Relaxed point defects in ZnBeSe2 (Pmc21)

Each is one defect in a periodic cell, named by the atoms that it adds and removes. Nearby atoms may have rearranged, and its site needn't be the most stable one. Unless it was free, the lattice is the bulk crystal's, which may come from another functional.

One Be vacancy (Be31Se64Zn32, charge -2), relaxed in r2SCAN:
127
Lattice="-7.6086 0 6.2791 7.6086 0 6.2791 0 26.6157 0" pbc="T T T"
Zn -0.013 1.243 0.036
Zn 0.002 14.444 0.015
Se -1.943 4.713 2.248
Se 1.903 10.939 2.233
Se -1.904 10.952 2.229
Se -1.902 17.588 2.239
Se 1.902 17.588 2.239
Se 1.901 4.714 2.283
Se -0.002 21.081 2.262
Se 0.001 1.121 2.429
Se -1.907 24.136 2.432
Se 1.901 24.136 2.428
Se -0.01 7.833 2.454
Se 0 14.495 2.459
Zn -1.925 2.438 3.129
Be -1.915 8.869 3.129
Be 1.902 8.857 3.138
Be -1.903 15.54 3.126
Be 1.902 15.54 3.126
Zn 0 18.808 3.138
Zn 3.804 18.808 3.138
Be -1.905 22.047 3.118
Be 1.901 22.046 3.118
Zn 1.897 2.438 3.247
Be -0.068 5.663 3.151
Zn -3.807 12.125 3.151
Zn 0.001 12.121 3.15
Zn 3.804 12.123 3.151
Zn -3.808 25.471 3.162
Zn -0.004 25.451 3.175
Zn 3.806 25.45 3.175
Se -0.083 5.524 5.347
Se 3.886 5.521 5.347
Se -3.827 5.526 5.439
Se -5.708 9.025 5.373
Se -1.899 9.035 5.379
Se 1.899 9.003 5.384
Se 5.704 9.037 5.379
Se -5.707 15.668 5.377
Se -1.901 15.663 5.379
Se 1.902 15.665 5.378
Se 5.705 15.663 5.378
Se -5.707 21.902 5.402
Se -1.904 21.897 5.402
Se 1.901 21.897 5.401
Se 5.708 21.897 5.402
Se 5.7 2.47 5.549
Se -5.708 2.474 5.577
Se -1.9 2.471 5.551
Se 1.9 2.554 5.605
Se -3.807 12.123 5.592
Se 0.002 12.113 5.589
Se 3.801 12.113 5.589
Se -3.805 18.79 5.599
Se -0.001 18.789 5.599
Se 3.805 18.789 5.599
Se -3.804 25.497 5.572
Se -0.007 25.48 5.576
Se 3.81 25.479 5.576
Be -1.885 4.63 6.223
Be 5.686 4.629 6.225
Zn -0.007 7.697 6.248
Zn 3.81 7.699 6.247
Be -3.805 20.947 6.246
Be 0 20.946 6.245
Be 3.804 20.946 6.245
Zn -3.795 1.243 6.316
Zn 0.075 1.25 6.256
Zn 3.723 1.248 6.254
Be -5.71 4.596 6.305
Zn -3.795 7.79 6.281
Zn 7.599 7.79 6.283
Be -5.706 11.041 6.259
Be -1.906 11.045 6.256
Be 1.901 11.022 6.255
Be 5.71 11.047 6.257
Zn -3.807 14.445 6.294
Zn 0.002 14.436 6.293
Zn 3.802 14.436 6.293
Be -5.707 17.715 6.262
Be -1.903 17.713 6.262
Be 1.902 17.715 6.262
Be 5.707 17.713 6.262
Zn -5.707 24.221 6.285
Zn -1.906 24.211 6.289
Zn 1.901 24.215 6.284
Zn 5.71 24.211 6.29
Se -1.868 4.714 8.526
Se 1.901 10.944 8.508
Se -1.901 10.95 8.508
Se -1.903 17.588 8.518
Se 1.902 17.59 8.517
Se -3.804 21.081 8.541
Se 0 21.08 8.541
Se 3.802 21.08 8.54
Se 1.901 4.75 8.575
Se -3.813 1.121 8.708
Se 0.019 1.129 8.682
Se 3.779 1.127 8.681
Se -3.796 7.834 8.727
Se -0.001 7.822 8.73
Se 3.805 7.82 8.731
Se -3.805 14.495 8.737
Se 0.001 14.496 8.737
Se 3.803 14.496 8.736
Se -1.899 24.137 8.71
Se 1.901 24.139 8.709
Zn -1.888 2.44 9.407
Zn 1.901 2.53 9.418
Be 0.073 5.638 9.424
Be 3.728 5.638 9.427
Be -3.739 5.666 9.43
Be -1.892 8.868 9.408
Be 1.902 8.857 9.392
Zn 0.001 12.125 9.429
Be -1.902 15.54 9.405
Be 1.902 15.542 9.403
Zn -0.001 18.808 9.417
Zn 3.804 18.808 9.417
Be -1.901 22.047 9.397
Be 1.901 22.05 9.396
Zn 0.001 25.473 9.441
Se 0.017 5.527 11.714
Se -0.002 25.497 11.85
Se 0.004 12.122 11.869
Se 0 18.79 11.878
Be 0 20.947 12.525

One Be vacancy (Be31Se64Zn32, charge -1, atomic moments summing to 0.7 μB), relaxed in r2SCAN:
127
Lattice="-7.6086 0 6.2791 7.6086 0 6.2791 0 26.6157 0" pbc="T T T"
Zn -0.002 1.216 0.034
Zn -0.005 7.797 0.018
Zn -0.001 14.448 0.014
Se -1.934 4.713 2.249
Se -1.902 10.94 2.242
Se 1.901 10.931 2.242
Se -1.903 17.587 2.237
Se 1.901 17.588 2.237
Se 1.901 4.708 2.274
Se -0.002 21.085 2.258
Se -0.004 1.124 2.429
Se -1.907 24.145 2.419
Se 1.901 24.144 2.421
Se -0.005 7.814 2.47
Se 0 14.487 2.456
Zn -1.927 2.437 3.12
Be -0.05 5.642 3.128
Be -1.909 8.868 3.137
Be 1.901 8.861 3.146
Be -1.902 15.538 3.123
Be 1.901 15.539 3.123
Zn -0.001 18.806 3.136
Be -1.905 22.043 3.113
Be 1.901 22.041 3.112
Zn -3.812 25.453 3.15
Zn 1.901 2.429 3.211
Zn -3.806 12.132 3.16
Zn 0.001 12.13 3.16
Zn 3.802 12.13 3.16
Zn -0.004 25.437 3.171
Zn 3.806 25.437 3.171
Se -3.832 5.533 5.437
Se -0.101 5.515 5.356
Se 3.902 5.516 5.356
Se -5.708 9.017 5.384
Se -1.898 9.013 5.389
Se 1.901 8.991 5.393
Se 5.701 9.013 5.389
Se -5.707 15.664 5.374
Se -1.901 15.661 5.375
Se 1.901 15.662 5.375
Se 5.705 15.661 5.375
Se -5.707 21.905 5.397
Se -1.901 21.912 5.398
Se 1.901 21.909 5.397
Se 5.704 21.912 5.398
Se -1.919 2.475 5.541
Se 5.719 2.476 5.541
Se -5.708 2.469 5.567
Se 1.901 2.613 5.57
Se -3.805 12.11 5.601
Se 0.002 12.104 5.599
Se 3.801 12.105 5.6
Se -3.804 18.793 5.596
Se 0 18.793 5.596
Se 3.803 18.793 5.596
Se -3.807 25.5 5.558
Se 0.003 25.527 5.57
Se 3.8 25.524 5.571
Be -1.913 4.615 6.229
Be 5.714 4.615 6.228
Be -3.804 20.947 6.245
Be 0 20.947 6.244
Be 3.803 20.947 6.244
Zn -3.806 1.213 6.313
Zn 0.053 1.285 6.268
Zn 3.748 1.28 6.266
Be -5.708 4.588 6.292
Zn 0.002 7.721 6.283
Zn 3.801 7.722 6.282
Zn -3.802 7.798 6.298
Be -5.708 11.045 6.269
Be -1.901 11.042 6.27
Be 1.902 11.027 6.267
Be 5.704 11.042 6.27
Zn -3.805 14.449 6.292
Zn 0.001 14.443 6.293
Zn 3.802 14.444 6.292
Be -5.707 17.716 6.261
Be -1.902 17.714 6.261
Be 1.901 17.715 6.261
Be 5.705 17.714 6.261
Zn -5.708 24.204 6.279
Zn -1.899 24.217 6.275
Zn 1.901 24.216 6.268
Zn 5.703 24.217 6.276
Se -1.872 4.713 8.528
Se -1.903 10.94 8.521
Se 1.901 10.941 8.518
Se -1.903 17.587 8.516
Se 1.901 17.588 8.516
Se -3.804 21.086 8.538
Se -0.001 21.084 8.538
Se 3.803 21.084 8.538
Se 1.901 4.761 8.58
Se -3.803 1.123 8.707
Se 0.024 1.134 8.684
Se 3.777 1.132 8.682
Se -3.801 7.813 8.749
Se -0.001 7.816 8.749
Se 3.804 7.816 8.748
Se -3.806 14.486 8.735
Se -0.001 14.488 8.735
Se 3.804 14.488 8.735
Se -1.901 24.145 8.698
Se 1.9 24.14 8.694
Zn -1.882 2.438 9.399
Zn 1.901 2.522 9.416
Be -3.756 5.641 9.408
Be 0.066 5.647 9.426
Be 3.736 5.647 9.425
Be -1.897 8.869 9.416
Be 1.902 8.87 9.403
Zn 0 12.133 9.439
Be -1.904 15.538 9.402
Be 1.902 15.539 9.401
Zn -3.805 18.806 9.416
Zn -0.001 18.805 9.416
Zn 3.804 18.805 9.417
Be -1.901 22.043 9.392
Be 1.901 22.041 9.392
Zn 0.004 25.455 9.429
Se 0.025 5.532 11.716
Se 0.001 25.501 11.837
Se -0.001 12.11 11.879
Se -0.002 18.793 11.875
Be -0.002 20.947 12.524

One interstitial Se atom (Be32Se65Zn32, charge -2), loosely relaxed in r2SCAN:
129
Lattice="-7.6086 0 6.2791 7.6086 0 6.2791 0 26.6157 0" pbc="T T T"
Zn -0.007 14.446 0.027
Zn 0.005 1.196 0.108
Zn -0.014 7.882 0.056
Se 0.077 21.011 2.075
Se 1.9 17.54 2.219
Se -1.919 17.555 2.241
Se -1.905 4.757 2.325
Se 1.89 4.769 2.326
Se -1.903 10.953 2.27
Se 1.901 10.953 2.269
Se -1.886 24.07 2.436
Se -0.017 1.15 2.512
Se -0.004 7.859 2.505
Se -0.001 14.476 2.462
Se 1.891 24.195 2.491
Be -1.803 21.871 3.007
Be 1.937 22.002 2.995
Be -1.901 15.545 3.132
Be 1.908 15.536 3.125
Zn -0.004 18.805 3.127
Zn -1.97 2.424 3.189
Zn 1.865 2.459 3.241
Be -3.805 5.71 3.165
Be -0.002 5.716 3.167
Be 3.804 5.707 3.167
Be -1.904 8.919 3.168
Be 1.901 8.918 3.166
Zn -3.804 12.159 3.19
Zn 0 12.164 3.186
Zn 3.804 12.163 3.181
Zn -3.804 18.828 3.187
Zn -0.053 25.399 3.224
Zn 3.805 25.451 3.216
Zn -3.804 25.06 3.54
Se -5.943 21.254 5.05
Se -1.662 21.258 5.055
Se 1.938 21.867 5.303
Se 5.671 21.864 5.307
Se -5.704 9.044 5.419
Se -1.906 9.044 5.419
Se 1.917 9.043 5.415
Se 5.69 9.042 5.415
Se -5.716 15.584 5.372
Se -1.891 15.583 5.372
Se 1.933 15.556 5.374
Se 5.675 15.554 5.374
Se -3.805 5.592 5.458
Se 0.043 5.637 5.457
Se 3.804 5.555 5.455
Se 3.806 18.712 5.542
Se -5.826 2.679 5.609
Se -1.783 2.679 5.61
Se -3.805 12.1 5.625
Se 0.004 12.092 5.624
Se 3.804 12.077 5.618
Se -3.803 18.649 5.611
Se 0.118 18.564 5.573
Se -3.805 23.248 5.554
Se -0.016 25.514 5.623
Se 3.804 25.532 5.624
Se -3.804 26.291 5.644
Se 1.892 2.526 5.652
Se 5.716 2.526 5.652
Be -3.803 21.075 6.003
Be 0.111 20.744 6.092
Be -5.716 17.653 6.242
Be -1.891 17.652 6.242
Be 3.803 20.892 6.159
Be 1.903 4.62 6.329
Be 5.705 4.62 6.328
Be -5.769 4.72 6.314
Be -1.841 4.72 6.314
Zn -3.805 7.843 6.328
Zn 3.804 7.819 6.325
Zn 0.013 7.882 6.335
Be -5.707 11.077 6.299
Be -1.903 11.077 6.299
Be 1.906 11.068 6.299
Be 5.702 11.068 6.299
Zn 0.008 14.445 6.306
Zn 3.803 14.401 6.326
Zn -3.804 14.458 6.301
Be 1.966 17.604 6.267
Be 5.644 17.601 6.268
Zn 1.901 24.145 6.294
Zn 5.708 24.145 6.293
Zn -0.005 1.195 6.387
Zn 3.804 1.233 6.41
Zn -5.49 24.626 6.405
Zn -2.118 24.625 6.403
Zn -3.805 1.813 6.49
Se -0.078 21.011 8.354
Se 3.807 21.035 8.41
Se -3.802 21.064 8.405
Se -1.902 10.953 8.547
Se 1.903 10.953 8.549
Se -1.899 17.542 8.497
Se 1.921 17.554 8.52
Se -1.892 4.768 8.605
Se 1.904 4.757 8.605
Se -3.803 14.473 8.735
Se 0.001 14.475 8.741
Se 1.886 24.071 8.717
Se 0.017 1.15 8.791
Se 3.804 1.07 8.778
Se -3.804 1.243 8.828
Se -3.805 7.853 8.784
Se 0.003 7.859 8.784
Se 3.804 7.855 8.78
Se 3.805 14.472 8.754
Se -1.89 24.195 8.767
Zn -3.804 18.81 9.348
Be 1.805 21.871 9.281
Be -1.935 22.003 9.278
Be 0.001 5.716 9.446
Be -1.902 8.918 9.445
Be 1.903 8.919 9.448
Be -1.907 15.537 9.403
Be 1.901 15.544 9.411
Zn 0.007 18.805 9.408
Zn 1.97 2.424 9.467
Zn -1.865 2.459 9.52
Zn 0 12.163 9.465
Zn 0.052 25.399 9.502
Se -0.043 5.637 11.736
Se -0.006 12.093 11.903
Se -0.118 18.564 11.854
Se 0.017 25.514 11.902
Be -0.106 20.745 12.371

One interstitial Se atom (Be32Se65Zn32, charge -1, atomic moments summing to 0.7 μB), loosely relaxed in r2SCAN:
129
Lattice="-7.6086 0 6.2791 7.6086 0 6.2791 0 26.6157 0" pbc="T T T"
Zn -0.002 7.858 0.045
Zn 0.023 14.469 0.02
Zn -0.036 1.232 0.083
Se -1.902 17.554 2.248
Se 1.932 17.574 2.225
Se 0.045 21.063 2.172
Se -1.907 4.746 2.311
Se 1.891 4.746 2.312
Se -1.894 10.956 2.258
Se 1.91 10.952 2.255
Se -0.019 1.137 2.486
Se 0 7.85 2.496
Se 0.019 14.486 2.457
Se -1.929 24.131 2.471
Se 1.866 24.206 2.527
Be -1.886 15.532 3.134
Be 1.922 15.542 3.119
Zn 0.016 18.798 3.099
Be -1.826 21.977 3.104
Be 1.945 22.023 3.051
Zn -1.935 2.437 3.182
Zn 1.867 2.45 3.218
Be -3.809 5.698 3.158
Be -0.001 5.708 3.156
Be 3.8 5.697 3.158
Be -1.901 8.914 3.156
Be 1.906 8.911 3.154
Zn -3.798 12.151 3.179
Zn 0.011 12.156 3.174
Zn 3.812 12.153 3.171
Zn -3.788 18.806 3.175
Zn 3.817 25.441 3.199
Zn -3.854 25.376 3.323
Zn -0.061 25.431 3.268
Se -5.994 21.113 5
Se -1.565 21.731 5.31
Se -3.811 5.569 5.447
Se 0.025 5.607 5.445
Se 3.791 5.553 5.448
Se -5.701 9.038 5.407
Se -1.905 9.038 5.407
Se 1.91 9.037 5.404
Se 5.703 9.038 5.406
Se -5.684 15.647 5.37
Se -1.874 15.617 5.376
Se 1.936 15.612 5.372
Se 5.69 15.575 5.373
Se 2 21.881 5.356
Se 5.686 21.899 5.362
Se -4.289 23.035 5.532
Se 1.866 2.496 5.632
Se 5.688 2.533 5.615
Se -5.788 2.597 5.603
Se -1.829 2.63 5.596
Se -3.799 12.114 5.616
Se 0.009 12.107 5.613
Se 3.807 12.086 5.608
Se -3.714 18.745 5.617
Se 0.084 18.67 5.553
Se 3.819 18.74 5.58
Se 3.797 25.517 5.612
Se -3.694 26.018 5.64
Se -0.072 25.472 5.655
Be 0.177 20.807 6.147
Be 7.455 20.795 6.187
Be 3.849 20.91 6.218
Be -3.642 21.026 6.203
Zn -2.067 24.087 6.23
Zn 3.792 1.226 6.348
Be 1.891 4.605 6.312
Be 5.693 4.626 6.311
Be -5.75 4.668 6.303
Be -1.864 4.689 6.303
Zn -3.804 7.831 6.318
Zn 3.804 7.827 6.32
Zn 0.007 7.865 6.327
Be -5.701 11.075 6.285
Be -1.897 11.075 6.286
Be 1.908 11.066 6.286
Be 5.713 11.072 6.287
Zn 3.805 14.407 6.313
Zn -3.788 14.464 6.297
Zn 0.026 14.453 6.302
Be 5.648 17.602 6.282
Be -5.675 17.709 6.253
Be -1.855 17.675 6.255
Be 1.948 17.662 6.26
Zn 1.875 24.178 6.294
Zn 5.696 24.174 6.333
Zn -0.043 1.177 6.367
Zn -3.797 1.599 6.422
Zn -5.607 24.723 6.47
Se -0.053 21.011 8.392
Se -1.893 10.954 8.536
Se 1.909 10.952 8.536
Se -1.875 17.55 8.508
Se 1.925 17.577 8.521
Se -3.784 21.052 8.502
Se 3.846 21.055 8.488
Se 1.895 4.739 8.591
Se -1.899 4.755 8.59
Se 3.79 1.122 8.743
Se -3.792 14.48 8.732
Se 0.019 14.483 8.74
Se 3.816 14.479 8.745
Se -1.931 24.13 8.684
Se 1.887 24.094 8.722
Se -0.011 1.121 8.771
Se -3.819 1.196 8.794
Se -3.803 7.841 8.773
Se 3.806 7.841 8.774
Se 0.004 7.85 8.777
Be 1.827 21.904 9.267
Be -1.91 22.009 9.34
Be -0.003 5.707 9.436
Be -1.901 8.913 9.435
Be 1.907 8.913 9.436
Be -1.89 15.529 9.402
Be 1.919 15.548 9.405
Zn -3.765 18.793 9.402
Zn 0.015 18.797 9.434
Zn 1.905 2.429 9.46
Zn -1.894 2.454 9.476
Zn 0.01 12.154 9.456
Zn -0.009 25.368 9.452
Se -0.03 5.598 11.726
Se 0.009 12.115 11.895
Se -0.108 18.607 11.89
Se -0.044 25.547 11.866

One interstitial Zn atom (Be32Se64Zn33, charge +2), relaxed in r2SCAN:
129
Lattice="-7.6086 0 6.2791 7.6086 0 6.2791 0 26.6157 0" pbc="T T T"
Zn -0.001 14.464 0.029
Se -1.902 4.74 2.23
Se 1.909 4.742 2.21
Se -1.902 10.958 2.227
Se 1.902 10.955 2.227
Se -1.903 17.582 2.243
Se 1.904 17.578 2.244
Se 0.001 21.058 2.266
Se 0.004 1.124 2.417
Se 0 7.838 2.439
Se -1.903 24.116 2.425
Se -0.001 14.493 2.464
Se 1.867 24.122 2.455
Zn -1.903 2.483 3.083
Zn 1.842 2.513 3.082
Be -0.005 5.72 3.085
Be -1.903 8.921 3.109
Be 1.901 8.92 3.11
Be -1.902 15.528 3.138
Be 1.902 15.525 3.139
Be -1.902 21.971 3.09
Be 1.887 21.983 3.132
Zn -3.766 25.427 3.147
Zn -0.039 25.427 3.148
Zn -3.804 12.149 3.161
Zn 0 12.149 3.161
Zn 3.803 12.151 3.16
Zn 0.001 18.749 3.155
Zn 3.803 18.746 3.16
Zn -3.805 18.751 3.156
Zn 3.728 25.363 3.24
Se -3.805 5.549 5.368
Se 0 5.548 5.369
Se 3.814 5.568 5.369
Se -5.705 9.038 5.357
Se -1.902 9.033 5.356
Se 1.9 9.039 5.357
Se 5.706 9.041 5.355
Se -5.707 15.661 5.383
Se -1.902 15.661 5.384
Se 1.904 15.661 5.383
Se 5.706 15.665 5.384
Se -1.902 21.801 5.377
Se -5.697 21.886 5.409
Se 1.892 21.886 5.41
Se 5.707 21.882 5.397
Se -5.785 2.516 5.497
Se -1.902 2.502 5.527
Se 1.981 2.516 5.498
Se 5.706 2.492 5.557
Se -3.803 12.123 5.597
Se -0.002 12.123 5.597
Se 3.805 12.125 5.597
Se -3.81 18.77 5.608
Se 0.006 18.769 5.608
Se 3.804 18.785 5.607
Se -3.78 25.512 5.597
Se -0.025 25.51 5.597
Se 3.79 25.479 5.604
Zn -3.889 1.319 6.19
Zn 0.085 1.318 6.191
Be 5.706 4.641 6.23
Be -5.719 4.66 6.206
Be -1.903 4.654 6.23
Be 1.915 4.66 6.207
Zn -1.903 24 6.191
Zn 3.833 1.188 6.292
Zn 7.58 1.188 6.292
Zn -3.805 7.864 6.264
Zn 0.001 7.862 6.264
Zn 3.805 7.874 6.266
Be -5.706 11.088 6.262
Be -1.903 11.083 6.261
Be 1.902 11.088 6.261
Be 5.707 11.087 6.262
Zn -3.804 14.462 6.308
Zn 0.001 14.462 6.307
Zn 3.806 14.463 6.308
Be -5.711 17.691 6.275
Be -1.902 17.692 6.275
Be 1.907 17.692 6.275
Be 5.707 17.699 6.275
Be -3.823 20.878 6.267
Be 0.019 20.877 6.268
Be 3.797 20.901 6.261
Zn -5.706 24.131 6.317
Zn 1.902 24.131 6.318
Zn 5.706 24.145 6.272
Zn -1.902 26.414 7.427
Se -1.903 4.747 8.508
Se 1.895 4.742 8.489
Se -1.903 10.961 8.506
Se 1.902 10.956 8.506
Se -1.902 17.582 8.522
Se 1.902 17.578 8.523
Se 3.804 21.059 8.544
Se -3.809 21.072 8.551
Se 0.004 21.071 8.552
Se -3.766 1.088 8.658
Se -0.038 1.089 8.658
Se 3.8 1.124 8.696
Se -3.803 7.842 8.717
Se -0.001 7.839 8.716
Se 3.803 7.839 8.719
Se -3.803 14.496 8.743
Se 0 14.495 8.743
Se 3.806 14.494 8.743
Se 1.937 24.122 8.735
Se -1.902 24.166 8.69
Zn -1.903 2.534 9.443
Zn 1.962 2.514 9.36
Be -3.803 5.729 9.368
Be -0.002 5.726 9.368
Be 3.809 5.721 9.363
Be -1.901 8.925 9.386
Be 1.901 8.921 9.389
Zn 0.001 12.15 9.44
Be -1.902 15.527 9.418
Be 1.903 15.524 9.418
Zn 0.002 18.744 9.439
Be -1.902 21.874 9.42
Be 1.917 21.983 9.41
Zn 0.076 25.363 9.519
Se -0.011 5.566 11.649
Se -0.001 12.126 11.876
Se 0.001 18.786 11.885
Se 0.013 25.478 11.883
Zn -0.001 7.873 12.545
Be 0.008 20.902 12.54

One interstitial Zn atom (Be32Se64Zn33, charge +1, atomic moments summing to 0.7 μB), relaxed in r2SCAN:
129
Lattice="-7.6086 0 6.2791 7.6086 0 6.2791 0 26.6157 0" pbc="T T T"
Zn -0.012 1.212 0.014
Zn -0.001 14.464 0.026
Se -1.902 4.735 2.24
Se 1.898 4.754 2.236
Se -1.902 10.962 2.228
Se 1.903 10.957 2.227
Se -1.902 17.583 2.246
Se 1.9 17.58 2.245
Se 0.003 21.065 2.26
Se -0.003 1.122 2.415
Se -0.003 7.845 2.444
Se -1.902 24.116 2.407
Se 1.894 24.11 2.407
Se -0.001 14.492 2.464
Zn -1.902 2.455 3.099
Zn 1.832 2.51 3.133
Be -0.006 5.717 3.092
Be -1.902 8.921 3.112
Be 1.901 8.915 3.113
Be -1.902 15.535 3.134
Be 1.902 15.532 3.133
Be -1.902 21.989 3.094
Be 1.901 21.991 3.117
Zn -0.004 25.41 3.111
Zn -3.806 12.148 3.159
Zn 0.001 12.148 3.159
Zn 3.804 12.149 3.159
Zn -3.804 18.775 3.154
Zn 0 18.775 3.154
Zn 3.802 18.765 3.155
Zn 3.76 25.377 3.203
Se -3.805 5.556 5.379
Se 0 5.555 5.38
Se 3.809 5.557 5.381
Se -5.707 9.036 5.363
Se -1.902 9.037 5.362
Se 1.902 9.035 5.363
Se 5.706 9.039 5.361
Se -5.707 15.659 5.38
Se -1.902 15.66 5.38
Se 1.903 15.659 5.379
Se 5.707 15.662 5.381
Se -1.902 21.831 5.379
Se -5.708 21.872 5.396
Se 1.903 21.872 5.396
Se 5.707 21.878 5.398
Se -5.736 2.516 5.547
Se -1.901 2.51 5.53
Se 1.931 2.516 5.546
Se 5.706 2.494 5.548
Se -3.835 25.479 5.533
Se 0.03 25.478 5.532
Se -3.805 12.123 5.597
Se 0 12.124 5.596
Se 3.804 12.124 5.597
Se -3.808 18.769 5.607
Se 0.004 18.769 5.607
Se 3.805 18.776 5.606
Se 3.807 25.497 5.582
Be -5.711 4.642 6.235
Be -1.903 4.636 6.233
Be 1.907 4.642 6.235
Be 5.706 4.622 6.237
Zn -1.903 24.082 6.175
Zn 3.815 1.21 6.293
Zn -3.854 1.255 6.259
Zn 0.051 1.254 6.258
Zn -3.804 7.847 6.267
Zn -0.001 7.845 6.267
Zn 3.806 7.848 6.267
Be -5.707 11.08 6.26
Be -1.902 11.08 6.261
Be 1.902 11.08 6.26
Be 5.707 11.082 6.26
Zn -3.804 14.463 6.305
Zn 0.001 14.464 6.305
Zn 3.805 14.463 6.305
Be -5.709 17.696 6.274
Be -1.902 17.698 6.274
Be 1.905 17.696 6.274
Be 5.707 17.701 6.275
Be -3.816 20.895 6.255
Be 0.012 20.894 6.255
Be 3.804 20.905 6.254
Zn -5.728 24.141 6.266
Zn 1.922 24.14 6.266
Zn 5.707 24.16 6.26
Zn -1.902 26.469 7.448
Se -1.903 4.745 8.516
Se 1.906 4.754 8.515
Se -1.902 10.959 8.507
Se 1.901 10.957 8.506
Se -1.902 17.58 8.523
Se 1.905 17.58 8.524
Se -3.805 21.059 8.541
Se 0.001 21.058 8.542
Se 3.801 21.065 8.539
Se -3.85 1.141 8.728
Se 0.045 1.142 8.729
Se 3.807 1.121 8.694
Se -3.803 7.842 8.723
Se -0.001 7.842 8.723
Se 3.807 7.846 8.723
Se -3.804 14.493 8.742
Se 0 14.493 8.742
Se 3.805 14.492 8.742
Se -1.902 24.105 8.688
Se 1.911 24.11 8.685
Zn -1.903 2.492 9.418
Zn 1.972 2.51 9.413
Be -3.804 5.715 9.376
Be -0.001 5.714 9.376
Be 3.81 5.718 9.371
Be -1.902 8.917 9.391
Be 1.902 8.915 9.392
Zn 0 12.149 9.438
Be -1.902 15.533 9.413
Be 1.904 15.532 9.412
Zn 0.002 18.763 9.434
Be -1.902 21.924 9.41
Be 1.903 21.991 9.396
Zn 3.808 25.409 9.39
Zn 0.045 25.378 9.482
Se -0.005 5.556 11.66
Se 0 12.125 11.875
Se 0 18.775 11.885
Se -0.003 25.498 11.861
Zn -0.002 7.847 12.546
Be 0.001 20.905 12.534

One interstitial Be atom (Be33Se64Zn32, charge +2), relaxed in r2SCAN:
129
Lattice="-7.6086 0 6.2791 7.6086 0 6.2791 0 26.6157 0" pbc="T T T"
Zn -0.001 1.258 0.01
Zn -0.001 7.835 0.019
Zn 0.001 14.429 0.038
Se -1.904 4.744 2.247
Se 1.902 4.746 2.249
Se -1.902 10.953 2.249
Se 1.904 10.953 2.25
Se 1.886 17.57 2.244
Se -1.908 17.566 2.26
Se -0.029 21.035 2.264
Se 0.016 1.172 2.41
Se -1.88 24.124 2.407
Se 1.911 24.121 2.406
Se -0.001 7.832 2.468
Se -0.005 14.49 2.474
Zn -1.911 2.492 3.114
Zn 1.909 2.508 3.15
Be -0.002 5.705 3.117
Be -1.901 8.905 3.136
Be 1.901 8.905 3.136
Zn -3.804 18.763 3.146
Be -1.908 22.006 3.111
Zn -3.804 12.137 3.177
Zn 0.001 12.137 3.176
Zn 3.804 12.141 3.176
Be -1.907 15.506 3.156
Be 1.894 15.499 3.152
Zn -0.016 18.728 3.177
Be 1.775 21.949 3.171
Zn -0.166 25.576 3.223
Zn 3.805 18.504 3.274
Zn 3.805 25.632 3.259
Se -3.804 5.545 5.398
Se -0.001 5.543 5.401
Se 3.804 5.545 5.396
Se -5.706 9.024 5.385
Se -1.903 9.023 5.385
Se 1.905 9.025 5.385
Se 5.704 9.024 5.385
Se -5.706 15.652 5.4
Se -1.903 15.651 5.4
Se 1.901 15.655 5.398
Se 5.707 15.654 5.398
Se -5.712 21.88 5.392
Se -1.898 21.879 5.393
Se 1.892 21.877 5.409
Se 5.715 21.877 5.41
Se -5.711 2.494 5.535
Se -1.897 2.494 5.535
Se 1.909 2.492 5.557
Se 5.699 2.491 5.557
Se -3.804 12.107 5.612
Se -0.001 12.108 5.611
Se 3.805 12.107 5.611
Se -3.805 18.77 5.607
Se -0.001 18.77 5.617
Se -3.804 25.498 5.556
Se 0.019 25.508 5.586
Se 3.804 25.5 5.608
Se 3.804 18.773 5.651
Be -5.705 4.626 6.247
Be -1.903 4.626 6.247
Be 1.903 4.63 6.249
Be 5.705 4.63 6.248
Be -3.805 20.897 6.155
Zn -5.72 24.183 6.159
Zn -1.889 24.183 6.159
Zn -3.804 1.249 6.252
Zn 0.001 1.258 6.288
Zn 3.804 1.253 6.327
Zn -3.805 7.834 6.3
Zn 0.001 7.835 6.298
Zn 3.804 7.833 6.3
Be -5.706 11.063 6.283
Be -1.903 11.062 6.283
Be 1.902 11.063 6.283
Be 5.707 11.063 6.283
Zn -3.805 14.428 6.317
Zn 0 14.428 6.317
Zn 3.804 14.43 6.318
Be -5.705 17.682 6.266
Be -1.904 17.682 6.265
Be 1.888 17.673 6.299
Be 5.721 17.673 6.298
Be -0.006 20.888 6.256
Be 3.803 20.909 6.258
Zn 1.904 24.167 6.257
Zn 5.704 24.168 6.257
Se -1.902 4.746 8.527
Se 1.903 4.744 8.526
Se -1.904 10.954 8.528
Se 1.902 10.952 8.529
Se -1.886 17.57 8.523
Se 1.907 17.566 8.54
Se 0.028 21.036 8.543
Se -3.804 21.057 8.524
Se 3.805 21.077 8.54
Be -3.803 23.184 8.512
Se 3.805 1.124 8.716
Se -3.804 1.192 8.66
Se -0.016 1.174 8.688
Se 0.001 7.832 8.747
Se -1.909 24.122 8.685
Se 1.881 24.124 8.687
Se -3.804 7.837 8.75
Se 3.805 7.834 8.75
Se -3.804 14.498 8.753
Se 0.005 14.49 8.753
Se 3.805 14.488 8.752
Zn -1.91 2.508 9.429
Zn 1.911 2.493 9.393
Be -3.804 5.71 9.393
Be 0.001 5.705 9.396
Be 3.804 5.706 9.393
Be -1.901 8.905 9.415
Be 1.901 8.904 9.415
Be -1.894 15.499 9.432
Be 1.907 15.506 9.435
Be 1.908 22.005 9.389
Zn 3.805 25.429 9.41
Zn -0.001 12.137 9.455
Zn 0.014 18.729 9.456
Be -1.776 21.949 9.451
Zn 0.168 25.579 9.501
Se 0.001 5.543 11.68
Se 0.001 12.108 11.89
Se 0.001 18.77 11.896
Se -0.019 25.508 11.865
Be 0.006 20.888 12.535
